Relaxed structures: amorphous SiO2/HfO2 with an oxide layer of 50% In and 50% Mg

Each slab has the added oxide between SiO2 below and HfO2 above. Learned potentials melted, quenched and relaxed it. DFT then relaxed only its middle, for up to 12 steps.

A slab (Hf24In4Mg4O106Si24), relaxed in r2SCAN:
162
Lattice="10.5 0 0 0 10.5 0 0 0 29" pbc="T T F"
O 9.89 1.242 5.418
O 2.17 0.05 5.459
O 4.675 0.869 5.484
O 7.197 1.579 5.661
O 4.207 8.718 5.821
O 5.341 3.475 5.939
Si 0.76 0.581 6.112
Si 3.661 10.243 6.089
Si 5.706 1.906 6.204
O 4.379 6.017 6.198
O 2.787 3.875 6.301
Si 8.631 1.666 6.412
Si 4.265 4.461 6.653
Si 4.683 7.5 6.811
O 0.191 9.733 6.818
O 1.183 1.843 7.037
O 8.65 3.185 7.001
O 0.354 4.46 6.969
O 6.298 7.531 7.073
Si 1.56 3.396 7.248
O 8.454 5.859 7.376
Si 9.352 4.511 7.605
O 8.646 0.603 7.654
O 3.704 10.429 7.714
O 5.608 1.663 7.821
Si 7.62 7.162 7.96
O 8.622 8.437 7.957
Si 9.533 9.768 7.961
O 3.813 7.754 8.167
O 4.452 4.374 8.278
Si 4.726 0.668 8.744
O 2.054 3.38 8.794
O 9.582 4.357 9.201
Si 3.179 4.418 9.308
O 2.571 5.894 9.401
O 5.758 10.016 9.396
O 10.187 10.107 9.376
O 7.727 6.571 9.541
Si 3.16 7.401 9.63
O 10.434 6.666 9.92
O 4.116 1.428 10.016
Si 9.123 5.73 10.052
O 1.845 8.319 10.075
O 3.558 3.911 10.768
O 4.159 7.488 10.841
O 7.947 10.425 10.804
Si 0.596 7.737 10.939
Si 6.48 9.815 10.852
Si 9.592 10.277 10.884
O 9.866 8.717 11.389
Si 4.725 1.496 11.522
O 10.228 0.939 11.7
O 6.084 2.355 11.694
O 8.921 5.6 11.658
O 6.508 8.419 11.699
O 5.262 10.474 11.835
Si 2.985 3.541 12.216
Mg 4.551 8.578 12.294
O 1.177 7.159 12.399
O 3.538 2.02 12.5
In 7.672 6.946 12.457
O 1.403 3.671 12.553
Mg 10.114 2.401 12.868
O 8.367 3.322 12.855
Si 7.022 2.533 13.042
O 3.831 4.617 13.09
In 0.764 5.46 13.5
O 6.13 5.991 13.686
O 7.318 1.073 13.751
O 0.168 9.374 13.764
O 3.609 9.234 13.863
Si 5.165 4.71 13.988
O 5.971 3.33 14.062
O 8.457 7.615 14.289
Hf 1.815 8.463 14.363
O 2.333 6.474 14.708
O 9.644 1.936 14.783
Si 9.566 8.755 14.795
Si 8.342 1.001 15.047
O 0.053 4.787 15.187
O 8.704 9.97 15.394
O 4.373 4.796 15.476
O 4.613 7.336 15.542
In 6.746 6.786 15.713
Si 3.517 6.207 15.812
O 0.162 8.01 15.764
Hf 4.493 9.601 15.792
O 4.744 1.039 15.882
In 8.983 3.699 15.886
Mg 4.005 2.828 16.222
O 2.529 9.058 16.223
O 7.598 1.724 16.295
O 6.414 8.811 16.263
O 7.417 4.991 16.415
O 2.883 6.156 17.298
O 2.579 3.275 17.482
O 10.139 3.516 17.657
Hf 1.164 8.333 17.697
Hf 6.267 1.355 17.85
O 5.125 3.075 17.799
O 0.081 9.913 17.808
O 0.293 6.504 17.946
O 4.865 9.987 17.878
Hf 1.308 4.69 18.037
O 5.643 6.634 17.994
Mg 6.533 4.603 18.305
Hf 6.431 8.555 18.311
O 7.464 2.643 18.742
O 8.267 7.965 18.719
O 7.46 10.366 18.672
O 2.754 8.375 19.013
Hf 3.755 3.03 19.337
O 8.136 5.042 19.342
Hf 4.07 6.468 19.325
Hf 9.366 10.008 19.328
O 2.659 1.306 19.413
Hf 9.194 3.178 19.411
Hf 9.416 6.502 19.448
O 2.708 4.87 19.525
Hf 3.684 10.182 19.531
O 5.193 1.286 19.806
O 10.056 1.328 19.847
O 0.142 4.736 19.877
O 5.197 4.809 19.872
O 0.032 8.34 19.901
O 5.214 8.321 19.931
O 4.058 3.06 21.528
O 9.309 3.054 21.524
O 4.051 6.569 21.532
O 9.302 6.564 21.525
O 4.048 10.067 21.529
O 9.299 10.065 21.522
O 1.336 3.062 21.716
O 6.585 3.062 21.716
O 1.329 6.564 21.723
O 6.577 6.565 21.726
O 1.327 10.065 21.723
O 6.576 10.063 21.724
Hf 0.214 1.314 22.008
Hf 5.464 1.314 22.011
Hf 0.22 4.809 22.007
Hf 5.468 4.811 22.012
Hf 0.213 8.315 22.009
Hf 5.462 8.315 22.017
Hf 2.801 3.062 23.11
Hf 8.053 3.059 23.107
Hf 2.799 6.564 23.114
Hf 8.052 6.562 23.11
Hf 2.797 10.065 23.113
Hf 8.049 10.062 23.109
O 1.65 1.317 23.538
O 4.092 1.314 23.485
O 6.902 1.315 23.537
O 9.342 1.309 23.482
O 1.656 4.811 23.536
O 4.096 4.813 23.481
O 6.908 4.81 23.537
O 9.347 4.808 23.475
O 1.65 8.314 23.536
O 4.091 8.319 23.489
O 6.903 8.313 23.539
O 9.343 8.314 23.48

A slab (Hf24In4Mg4O106Si24), relaxed in r2SCAN:
162
Lattice="10.5 0 0 0 10.5 0 0 0 29" pbc="T T F"
O 2.688 8.373 5.426
O 8.114 7.74 5.523
O 5.634 8.903 5.465
O 0.233 7.231 5.747
O 8.917 5.226 5.758
O 9.83 2.774 5.97
O 2.514 5.866 6.095
Si 4.132 8.754 6.127
O 1.936 1.716 6.246
O 7.098 3.295 6.174
Si 9.237 6.753 6.186
Si 1.753 7.309 6.273
Si 7.04 8.724 6.269
O 4.581 2.198 6.435
O 4.945 4.82 6.416
Si 8.638 3.799 6.471
O 7.721 10.191 6.489
O 3.812 10.216 6.735
O 10.269 0.332 6.842
Si 0.407 1.832 6.797
Si 5.612 3.394 6.839
Si 3.354 1.25 6.947
Si 3.883 5.871 6.991
O 4.424 7.41 7.016
Si 8.854 0.055 7.601
O 9.16 6.843 7.809
O 6.888 8.104 7.791
O 1.863 7.658 7.893
O 8.757 3.938 8.098
O 0.353 2.418 8.336
O 5.71 3.415 8.444
O 3.043 1.366 8.515
O 8.46 1.379 8.451
O 3.432 5.638 8.546
O 9.001 9.326 8.646
Si 8.254 7.881 8.663
Si 9.342 2.672 8.929
Si 2.546 6.866 9.171
O 3.27 8.104 9.874
Si 3.677 1.349 10.021
Si 5.649 3.706 10.033
O 8.111 7.198 10.064
O 4.533 10.451 10.223
O 1.518 6.221 10.297
O 4.393 2.715 10.45
O 9.664 2.848 10.492
O 5.3 5.275 10.46
O 6.977 3.257 10.699
Si 4.174 8.991 10.836
O 2.546 1.202 11.236
O 5.434 8.034 11.157
Si 8.541 6.778 11.54
O 9.732 5.601 11.633
Si 5.506 6.43 11.592
Si 0.943 5.626 11.717
Mg 8.358 3.595 11.851
In 0.551 2.213 11.993
O 1.538 4.139 12.116
O 7.085 6.297 12.099
O 3.221 9.31 12.189
O 9.195 8.062 12.252
Si 2.686 0.333 12.701
O 4.299 6.28 12.675
O 1.511 6.496 13.001
O 1.145 0.472 13.125
O 9.372 2.468 13.069
O 7.401 4.257 13.539
Mg 3.168 4.747 13.476
Mg 3.144 7.768 13.598
O 3.707 0.842 13.832
Si 8.874 8.343 13.824
O 7.286 8.694 13.839
O 4.851 4.124 14.38
O 9.773 9.538 14.361
Si 6.29 4.849 14.538
O 4.754 8.619 14.494
O 9.163 7.027 14.693
In 8.661 3.221 14.807
O 6.172 6.424 14.774
Si 6.218 8.015 14.836
In 0.578 6.479 15.061
O 0.974 2.103 15.156
O 10.228 4.476 15.273
O 2.212 4.665 15.332
O 2.055 8.009 15.309
In 4.701 10.468 15.442
Hf 10.441 0.397 15.54
Si 1.029 3.591 15.717
O 8.718 1.417 15.76
Mg 5.045 3.095 16.018
O 6.857 4.27 16.019
O 5.934 1.396 16.203
O 6.6 8.529 16.312
O 1.031 10.132 17.032
O 1.092 3.488 17.343
O 0.892 6.54 17.254
Hf 2.198 8.44 17.268
O 3.846 9.753 17.257
O 3.86 3.641 17.436
O 9.048 10.149 17.442
Hf 7.721 1.44 17.57
O 8.967 3.251 17.576
O 3.506 6.746 17.567
O 8.519 6.701 17.742
Hf 2.342 5.051 17.846
Hf 7.673 4.801 17.934
Hf 7.656 8.649 17.984
O 6.587 2.912 18.411
O 6.633 10.483 18.452
O 5.984 5.28 18.849
Hf 10.189 6.714 19.043
O 0.898 8.423 18.962
Hf 10.402 10.275 19.048
Hf 10.347 3.131 19.101
Hf 4.821 3.317 19.132
O 6.057 8.217 19.093
Hf 4.772 10.099 19.062
O 0.907 1.459 19.214
Hf 4.712 6.793 19.175
O 0.902 5.012 19.324
O 8.868 1.434 19.468
O 4.055 1.457 19.505
O 8.862 4.921 19.596
O 3.536 4.983 19.604
O 3.549 8.519 19.606
O 8.943 8.503 19.602
O 4.805 3.226 21.233
O 10.057 3.218 21.236
O 4.812 6.718 21.233
O 10.06 6.721 21.233
O 4.81 10.216 21.236
O 10.059 10.218 21.235
O 2.28 3.219 21.431
O 7.531 3.22 21.43
O 2.287 6.721 21.425
O 7.535 6.721 21.433
O 2.284 10.22 21.431
O 7.534 10.219 21.427
Hf 3.397 1.47 21.72
Hf 8.648 1.47 21.719
Hf 3.399 4.971 21.717
Hf 8.647 4.97 21.719
Hf 3.403 8.471 21.719
Hf 8.652 8.47 21.72
Hf 0.811 3.218 22.819
Hf 6.06 3.22 22.817
Hf 0.817 6.72 22.815
Hf 6.065 6.72 22.819
Hf 0.815 10.217 22.819
Hf 6.067 10.218 22.817
O 1.96 1.469 23.246
O 4.771 1.475 23.188
O 7.21 1.468 23.242
O 10.019 1.47 23.192
O 1.961 4.97 23.241
O 4.768 4.973 23.194
O 7.209 4.968 23.244
O 10.02 4.973 23.19
O 1.967 8.468 23.242
O 4.776 8.469 23.193
O 7.217 8.471 23.245
O 10.026 8.471 23.193

A slab (Hf24In4Mg4O106Si24), relaxed in r2SCAN:
162
Lattice="10.5 0 0 0 10.5 0 0 0 29" pbc="T T F"
O 8.064 9.692 5.381
O 6.904 7.275 5.622
O 8.141 2.042 5.822
O 1.685 6.778 5.892
O 9.667 7.594 5.896
O 1.143 9.414 5.886
O 4.306 6.373 6.018
Si 8.178 8.204 6.086
O 1.596 1.596 6.199
O 2.412 4.269 6.26
Si 8.206 0.493 6.375
Si 0.683 7.931 6.42
Si 2.838 5.842 6.545
O 10.346 3.455 6.574
Si 5.647 7.048 6.674
Si 0.858 0.258 6.767
Si 1.409 3.101 6.832
O 9.749 0.4 6.89
Si 8.802 3.103 6.899
O 8.108 4.556 7.073
O 5.395 8.51 7.403
O 6.993 0.261 7.47
O 7.948 8.412 7.706
O 6.148 6.028 7.822
O 0.767 7.976 8.05
O 2.857 6.079 8.139
Si 6.639 9.309 8.139
O 8.52 2.298 8.295
O 1.36 10.481 8.29
O 1.627 2.932 8.419
Si 7.375 5.182 8.391
Si 2.494 4.537 9.045
Si 0.899 9.18 9.141
O 6.852 3.969 9.325
O 3.948 3.988 9.538
O 8.126 6.103 9.508
Si 7.951 2.786 9.692
O 6.15 9.37 9.662
O 2.284 8.688 9.829
O 10.398 9.718 10.318
O 1.644 5.002 10.357
O 7.378 1.51 10.486
O 9.223 3.306 10.563
O 4.832 1.724 10.763
Si 4.246 3.223 10.966
Si 7.909 6.441 11.101
Si 5.749 8.808 11.147
O 6.706 7.53 11.373
Si 2.567 8.72 11.398
Si 6.169 1.176 11.504
O 9.357 7.082 11.489
O 4.181 8.495 11.53
O 2.759 3.054 11.603
Si 0.338 10.365 11.787
Si 1.894 4.401 11.881
O 1.963 10.174 11.94
O 10.321 1.375 12.034
Si 9.733 2.896 12.045
O 5.252 4.082 11.966
O 7.527 5.135 11.987
O 1.502 7.639 12.027
O 6.097 10.151 12.018
O 0.41 3.976 12.511
Si 10.444 7.667 12.545
O 6.394 2.073 12.834
Si 6.903 3.787 12.796
O 10.151 9.304 12.85
O 2.703 5.319 12.909
O 8.542 3.214 13.093
O 10.227 6.976 13.944
Hf 4.346 4.858 14.059
O 3.753 2.973 14.212
O 6.341 4.146 14.278
Mg 10.034 5.085 14.27
Mg 5.176 1.681 14.551
O 5.06 6.637 14.643
Mg 10.244 8.928 15.027
O 6.493 8.838 15.079
O 1.59 8.503 15.44
O 9.341 0.369 15.494
O 0.946 4.811 15.597
O 8.797 4.835 15.707
Si 5.494 7.754 15.717
O 1.339 1.183 15.844
O 6.653 1.399 15.84
In 2.405 2.935 15.846
O 4.028 1.036 15.975
O 3.595 4.857 16.015
In 2.121 6.614 15.972
In 7.426 3.352 16.096
Mg 2.638 10.098 16.071
O 4.13 8.545 16.189
Hf 7.628 10.056 16.204
O 8.861 8.418 16.317
Hf 10.237 1.195 17.097
O 5.752 3.369 17.311
Hf 10.018 4.683 17.315
O 5.97 7.125 17.261
O 9.022 2.844 17.361
O 0.948 3.127 17.57
Hf 5.011 1.418 17.668
O 0.72 6.515 17.662
O 6.005 9.938 17.661
O 0.569 9.882 17.755
O 3.4 6.619 17.88
O 8.47 0.255 18.054
Hf 4.423 4.727 18.084
In 9.791 8.083 18.075
O 3.505 2.775 18.217
Hf 4.401 8.489 18.241
O 3.381 10.339 18.206
O 8.638 5.823 18.36
Hf 7.084 6.65 19.184
Hf 1.81 3.176 19.381
Hf 1.91 6.519 19.378
O 8.216 8.348 19.39
Hf 1.746 9.939 19.36
Hf 7.123 10.095 19.378
O 5.726 5.19 19.533
O 3.051 4.814 19.584
O 5.748 1.116 19.656
O 0.9 1.315 19.706
O 0.53 4.767 19.708
O 2.984 8.286 19.657
O 0.528 8.228 19.812
O 5.755 8.351 19.764
O 1.716 3.061 21.439
O 6.972 3.057 21.447
O 1.721 6.556 21.438
O 6.972 6.551 21.443
O 1.716 10.054 21.438
O 6.966 10.06 21.445
O 4.442 3.057 21.632
O 9.692 3.061 21.643
O 4.444 6.557 21.64
O 9.693 6.56 21.635
O 4.44 10.059 21.64
O 9.686 10.057 21.63
Hf 0.302 1.307 21.918
Hf 5.557 1.309 21.93
Hf 0.307 4.811 21.924
Hf 5.559 4.806 21.926
Hf 0.306 8.31 21.92
Hf 5.555 8.308 21.926
Hf 2.969 3.056 23.022
Hf 8.22 3.058 23.033
Hf 2.969 6.556 23.026
Hf 8.222 6.557 23.028
Hf 2.966 10.056 23.025
Hf 8.22 10.056 23.027
O 1.67 1.307 23.391
O 6.923 1.311 23.406
O 9.365 1.302 23.446
O 1.671 4.812 23.401
O 4.113 4.803 23.445
O 6.923 4.807 23.404
O 1.673 8.309 23.395
O 6.926 8.306 23.397
O 9.367 8.309 23.448
O 4.111 1.311 23.451
O 9.367 4.812 23.451
O 4.114 8.306 23.451

A slab (Hf24In4Mg4O106Si24), relaxed in r2SCAN:
162
Lattice="10.5 0 0 0 10.5 0 0 0 28" pbc="T T F"
O 3.106 8.949 5.036
O 0.48 10.253 5.066
O 5.95 8.423 5.188
O 4.925 0.256 5.517
O 8.492 9.428 5.624
Si 4.584 9.181 5.714
O 8.967 1.576 5.766
Si 1.683 9.349 5.759
Si 9.61 0.079 5.944
O 7.892 6.78 5.863
Si 7.364 8.308 6.032
O 0.907 7.991 6.153
O 6.48 2.259 6.28
O 8.209 4.13 6.456
O 10.202 5.732 6.575
Si 5.309 1.259 6.721
Si 8.014 2.541 6.688
Si 8.597 5.654 6.806
O 3.987 2.076 7.09
O 2.145 10.183 7.071
Si 0.682 6.831 7.231
O 4.511 8.769 7.308
O 10.131 0.107 7.501
O 2.105 6.207 7.603
O 7.072 8.589 7.615
O 5.833 0.377 7.984
O 1.533 2.036 8.05
Si 1.116 0.447 8.065
O 8.243 2.182 8.26
Si 3.064 2.583 8.288
Si 5.747 9.278 8.254
O 3.358 4.165 8.355
O 8.265 6.064 8.356
O 0.012 7.313 8.636
Si 2.675 5.5 8.923
Si 9.161 6.898 9.417
O 3.595 1.875 9.641
O 1.259 10.43 9.572
Si 8.21 2.723 9.777
O 1.377 4.877 9.788
O 5.732 8.741 9.765
O 3.598 6.35 9.937
O 7.1 3.936 9.99
O 8.326 8.109 10.043
O 9.687 3.264 10.174
O 7.687 1.417 10.635
Si 0.03 4.587 10.629
O 9.556 5.872 10.6
Si 6.879 8.15 10.788
O 2.101 8.254 10.757
Si 1.458 9.71 11
In 4.769 2.159 11.157
O 6.67 6.513 11.175
Si 6.703 4.866 11.311
Si 3.254 7.259 11.294
O 5.177 4.256 11.633
O 7.107 9.453 11.807
O 0.076 9.619 11.774
O 2.577 0.026 11.928
Si 7.358 0.574 12.009
O 4.454 8.022 12.017
O 0.365 4.349 12.184
O 2.62 6.223 12.405
O 5.89 1.148 12.499
O 7.658 4.263 12.471
O 3.29 2.408 12.676
In 3.566 4.47 12.95
O 8.45 1.036 13.142
Si 2.55 1.018 13.21
In 9.937 10.07 13.609
Si 0.45 4.801 13.711
Mg 4.485 8.836 13.744
O 1.052 1.258 13.787
O 8.515 8.392 13.878
O 0.264 6.358 14.084
Hf 8 3.31 14.182
O 1.923 4.351 14.281
O 6.095 7.364 14.326
O 3.522 0.456 14.429
O 4.136 5.71 14.547
O 9.987 3.832 14.618
Mg 5.428 1.065 14.686
Si 7.202 8.507 14.761
O 6.214 9.786 14.8
In 2.278 6.676 14.913
O 6.755 4.868 14.976
O 6.793 2.226 15.092
Si 5.619 6.015 15.108
Mg 1.246 2.573 15.224
O 3.199 8.461 15.194
Mg 9.648 7.377 15.371
O 0.021 9.256 15.406
O 7.716 8.372 16.314
O 5.015 0.746 16.722
O 1.525 0.896 16.682
O 8.752 6.023 16.739
O 1.099 6.296 16.656
O 5.57 6.257 16.693
Hf 3.257 10.059 16.651
O 8.551 3.375 16.794
O 1.33 3.502 16.831
O 5.064 3.516 16.887
O 8.555 0.401 17.037
Hf 6.765 4.402 17.164
Hf 10.232 4.576 17.249
Hf 10.494 10.033 17.22
Hf 6.606 9.938 17.305
O 4.722 8.866 17.485
O 1.874 8.99 17.684
O 10.012 8.366 18.234
Hf 8.533 1.979 18.419
Hf 1.632 2.194 18.444
Hf 4.878 2.192 18.37
Hf 1.413 7.207 18.416
Hf 8.425 7.185 18.376
Hf 5.119 7.203 18.454
O 3.264 0.668 18.688
O 6.831 3.112 18.699
O 10.201 3.209 18.744
O 6.868 8.433 18.686
O 3.244 3.224 18.833
O 3.27 6.447 18.77
O 6.728 0.653 18.878
O 10.36 0.703 18.9
O 6.787 5.831 18.855
O 10.271 5.89 18.892
O 1.519 1.823 20.532
O 5.02 1.823 20.536
O 8.52 1.824 20.535
O 1.521 7.075 20.541
O 5.02 7.07 20.538
O 8.524 7.075 20.538
O 1.524 4.547 20.731
O 5.022 4.544 20.732
O 8.523 4.547 20.735
O 1.523 9.796 20.734
O 5.023 9.794 20.73
O 8.522 9.796 20.732
Hf 3.274 0.408 21.016
Hf 6.774 0.41 21.019
Hf 10.271 0.41 21.017
Hf 3.273 5.661 21.021
Hf 6.773 5.659 21.02
Hf 10.273 5.662 21.023
Hf 1.523 3.072 22.118
Hf 5.022 3.072 22.122
Hf 8.522 3.072 22.121
Hf 1.521 8.325 22.126
Hf 5.022 8.323 22.122
Hf 8.522 8.324 22.123
O 3.272 1.776 22.486
O 6.773 1.776 22.493
O 10.272 1.777 22.488
O 3.272 4.218 22.546
O 6.771 4.218 22.547
O 10.275 4.218 22.545
O 3.274 7.027 22.494
O 6.773 7.027 22.492
O 10.271 7.029 22.497
O 3.273 9.469 22.546
O 6.771 9.469 22.546
O 10.272 9.471 22.545

A slab (Hf24In4Mg4O106Si24), relaxed in r2SCAN:
162
Lattice="10.5 0 0 0 10.5 0 0 0 28" pbc="T T F"
O 5.563 3.87 5.089
O 8.309 4.967 5.103
O 2.836 3.386 5.323
O 0.028 6.51 5.362
O 0.514 9.245 5.478
O 0.252 3.848 5.586
O 1.137 1.319 5.781
Si 7.028 4.199 5.791
Si 9.777 5.136 5.825
O 6.629 0.207 5.983
O 9.182 0.542 6.002
O 7.637 2.713 5.999
Si 4.324 3.213 5.965
O 4.456 1.588 6.094
Si 1.472 2.885 6.059
O 4.326 9.26 6.142
Si 0.607 7.782 6.193
Si 0.201 0.11 6.314
Si 5.103 0.162 6.535
Si 7.81 1.194 6.499
O 2.194 7.564 6.511
O 6.644 5.121 7.086
Si 3.623 8.075 7.081
O 4.559 6.758 7.295
O 4.365 4.037 7.388
O 9.522 5.233 7.412
O 10.154 7.907 7.516
O 1.792 2.909 7.651
Si 5.218 5.362 7.854
O 0.399 10.289 7.935
O 5.194 0.178 8.143
O 7.838 1.337 8.101
O 3.38 8.829 8.507
Si 10.381 8.952 8.748
Si 9.735 4.904 8.967
Si 1.813 3.352 9.234
O 8.962 3.513 9.216
Si 4.538 9.675 9.223
Si 8.017 2.236 9.39
O 0.786 4.613 9.354
O 5.194 5.506 9.451
O 8.942 8.775 9.597
O 0.944 8.534 9.83
O 5.62 8.582 9.766
O 6.59 2.803 9.934
O 3.24 3.837 9.87
O 9.147 6.084 9.908
O 1.395 2.11 10.211
O 4.034 0.008 10.515
O 8.63 1.24 10.499
Si 4.225 4.884 10.604
Si 8.889 7.514 10.628
O 7.394 7.463 11.332
Si 6.073 8.365 11.29
O 3.306 5.968 11.391
Si 6.254 2.999 11.508
O 5.343 4.333 11.688
Mg 0.93 8.821 11.664
Si 1.225 1.788 11.8
Si 4.838 0.339 11.88
O 5.255 1.855 11.987
O 9.785 7.652 12.004
O 6.181 9.86 11.962
Si 8.799 1.624 12.06
O 1.4 0.222 12.226
O 10.243 2.347 12.253
O 4.97 7.708 12.284
O 7.647 2.8 12.358
Si 3.538 7.009 12.623
O 2.257 2.708 12.689
O 2.364 8.097 12.804
O 8.748 0.293 12.92
O 4.066 10.484 13.213
In 8.877 6.929 13.765
O 3.764 6.163 14.024
Mg 5.434 9.365 14.226
Hf 2.274 9.994 14.165
Si 2.115 2.801 14.318
O 7.809 5.194 14.256
O 6.509 7.681 14.606
O 0.826 3.788 14.67
O 0.358 9.493 14.661
Hf 8.944 0.023 14.888
O 2.021 1.317 14.901
O 0.209 6.601 14.909
In 9.214 3.852 14.955
In 5.726 5.86 15.003
O 3.332 3.612 15.066
In 1.994 5.632 15.129
O 7.049 10.1 15.136
O 3.681 9.012 15.189
O 9.013 1.893 15.333
O 8.816 8.05 15.45
Hf 0.219 8.224 16.348
Hf 7.067 8.47 16.518
O 2.139 7.205 16.643
O 5.575 4.663 16.725
O 5.238 7.218 16.792
O 9.136 9.739 16.931
O 9.009 4.254 17.041
O 1.775 9.661 16.989
Hf 3.728 3.437 17.138
O 1.932 4.704 17.059
O 5.463 9.701 17.076
Hf 3.655 8.635 17.204
O 5.158 2.159 17.514
Mg 6.99 3.304 17.523
Mg 0.522 3.33 17.625
O 2.373 2.202 17.778
O 7.475 6.961 17.947
O 10.474 6.988 18.042
O 7.452 1.635 18.323
O 10.475 1.628 18.253
Hf 1.699 0.467 18.516
Hf 5.691 0.522 18.531
Hf 8.941 5.66 18.509
Hf 5.46 6 18.456
Hf 1.856 6.093 18.5
Hf 8.977 0.376 18.57
O 3.646 7.17 18.749
O 3.866 4.598 18.866
O 3.667 10.066 18.887
O 7.104 4.636 19.023
O 7.221 9.695 19.035
O 0.273 4.655 19.082
O 0.183 9.725 19.117
O 5.452 0.509 20.649
O 1.947 0.512 20.65
O 8.95 0.513 20.651
O 1.956 5.762 20.663
O 5.455 5.761 20.663
O 8.957 5.766 20.67
O 1.956 8.482 20.847
O 5.454 8.48 20.848
O 1.951 3.235 20.855
O 5.454 3.234 20.852
O 8.953 3.238 20.858
O 8.954 8.485 20.856
Hf 3.703 4.35 21.144
Hf 7.203 4.352 21.149
Hf 0.205 9.6 21.132
Hf 3.704 9.598 21.13
Hf 7.203 9.598 21.134
Hf 0.204 4.353 21.151
Hf 1.95 1.76 22.238
Hf 5.452 1.76 22.237
Hf 8.95 1.76 22.239
Hf 1.957 7.016 22.245
Hf 5.454 7.014 22.246
Hf 8.957 7.017 22.252
O 0.199 0.465 22.607
O 3.702 0.467 22.602
O 7.2 0.466 22.606
O 0.212 5.719 22.627
O 3.707 5.719 22.618
O 7.205 5.719 22.624
O 0.201 2.907 22.673
O 3.701 2.908 22.667
O 7.2 2.907 22.671
O 0.208 8.163 22.666
O 3.705 8.164 22.666
O 7.203 8.162 22.667

A slab (Hf24In4Mg4O106Si24), relaxed in r2SCAN:
162
Lattice="10.5 0 0 0 10.5 0 0 0 28" pbc="T T F"
O 8.124 0.929 5.056
O 7.974 6.078 5.2
O 0.269 1.223 5.328
O 9.106 3.44 5.257
O 7.489 8.835 5.273
O 5.513 0.102 5.369
Si 9.298 1.867 5.694
Si 7.098 10.354 5.718
O 2.879 0.58 5.868
O 4.642 2.486 5.961
Si 8.251 4.642 5.979
O 5.643 7.14 5.993
Si 7.268 7.373 5.953
O 1.047 9.253 6.133
Si 1.318 0.357 6.248
O 6.774 4.021 6.178
O 4.247 4.987 6.215
Si 4.408 0.924 6.253
O 2.831 7.26 6.312
Si 5.257 3.793 6.647
Si 4.265 6.544 6.635
Si 1.547 7.996 7.039
O 7.22 0.104 7.33
O 9.171 1.807 7.314
O 0.276 7.023 7.322
O 9.016 5.047 7.368
O 8.074 7.434 7.387
O 4.71 0.629 7.843
O 1.049 0.831 7.785
Si 9.333 6.546 7.942
O 5.75 8.758 8.146
O 5.366 3.629 8.26
O 4.401 6.579 8.257
O 2.059 8.61 8.446
Si 6.03 10.327 8.383
Si 10.263 1.562 8.467
O 2.837 3.448 8.82
O 0.235 3.057 8.94
Si 5.275 7.592 9.18
Si 4.337 3.436 9.5
O 9.356 6.943 9.485
O 9.59 0.844 9.757
Si 1.54 3.31 9.842
O 6.428 0.173 9.856
O 6.569 6.992 9.984
Si 2.601 8.647 9.983
O 4.138 8.111 10.217
O 4.54 2.015 10.281
O 2.6 10.183 10.41
Si 8.123 6.835 10.561
O 4.585 4.592 10.661
O 1.679 2.041 10.812
O 1.221 4.597 10.831
O 8.235 5.206 10.803
Si 5.901 1.334 10.854
O 7.003 2.48 10.953
O 1.673 7.794 11.03
Si 9.544 0.88 11.392
Si 1.916 0.616 11.534
In 6.47 4.339 11.472
O 8.51 7.728 11.792
O 0.378 10.427 11.788
O 8.342 0.012 12.038
In 2.162 6.041 12.046
O 9.607 2.317 12.106
In 9.788 4.449 12.067
Mg 10.344 8.295 12.118
O 5.743 0.502 12.225
O 2.733 0.759 12.844
O 0.241 6.439 12.865
Si 7.052 0.007 13.045
O 7.667 4.367 13.154
O 6.857 9.079 13.762
O 0.05 4.018 13.981
O 2.616 5.921 14.066
O 7.378 1.178 14.181
Mg 9.33 2.354 14.178
Si 7.66 4.959 14.667
O 9.589 8.788 14.723
O 4.955 0.366 14.809
In 2.954 0.745 14.835
O 10.344 0.885 14.828
Hf 0.54 5.747 14.803
O 6.336 5.954 14.8
O 8.876 6.096 14.864
Hf 7.81 7.878 14.984
O 1.703 9.436 15.011
Si 6.164 1.24 15.343
Mg 4.225 6.198 15.256
Si 0.135 9.918 15.286
O 8.285 3.654 15.462
O 2.451 2.547 15.636
O 5.774 2.778 15.645
O 0.918 6.979 16.443
O 6.776 0.432 16.639
O 3.855 7.606 16.644
O 3.885 4.997 16.837
O 7.101 8.065 16.767
O 0.327 4.516 16.853
O 0.273 9.802 16.954
O 3.551 10.199 16.965
Hf 2.128 8.644 17.053
O 7.281 5.193 17.219
Mg 5.363 9.054 17.226
Hf 2.276 3.529 17.256
Hf 5.61 3.85 17.337
Hf 8.865 3.718 17.423
O 9.353 1.828 17.772
O 4.134 2.64 18.003
O 7.087 2.78 18.23
O 1.71 1.948 18.344
Hf 0.359 6.183 18.409
Hf 0.204 0.568 18.542
Hf 7.389 0.84 18.499
Hf 3.861 6.366 18.545
Hf 7.313 6.715 18.519
O 9.209 7.286 18.457
Hf 3.583 0.841 18.586
O 2.059 7.418 18.681
O 5.465 7.598 18.729
O 5.515 10.448 18.931
O 9.25 4.78 19.038
O 2.096 4.879 18.952
O 5.406 4.996 19.047
O 1.989 10.005 18.998
O 8.934 10.163 19.072
O 0.271 0.847 20.663
O 3.771 0.854 20.66
O 7.271 0.854 20.662
O 0.275 6.097 20.667
O 3.771 6.106 20.665
O 7.27 6.107 20.667
O 0.271 8.821 20.848
O 0.273 3.571 20.858
O 3.772 3.579 20.861
O 7.275 3.581 20.855
O 3.772 8.828 20.862
O 7.271 8.828 20.86
Hf 2.022 4.693 21.15
Hf 5.523 4.697 21.146
Hf 9.025 4.695 21.149
Hf 2.02 9.941 21.142
Hf 5.521 9.945 21.147
Hf 9.022 9.944 21.143
Hf 0.271 2.104 22.248
Hf 3.77 2.107 22.246
Hf 7.272 2.111 22.244
Hf 0.272 7.359 22.247
Hf 3.771 7.357 22.251
Hf 7.271 7.36 22.252
O 2.02 0.812 22.614
O 5.519 0.816 22.617
O 9.02 0.814 22.615
O 2.024 6.064 22.621
O 5.52 6.066 22.619
O 9.022 6.066 22.62
O 2.019 3.253 22.678
O 5.524 3.257 22.67
O 9.022 3.256 22.675
O 2.016 8.506 22.673
O 5.522 8.508 22.679
O 9.025 8.508 22.671
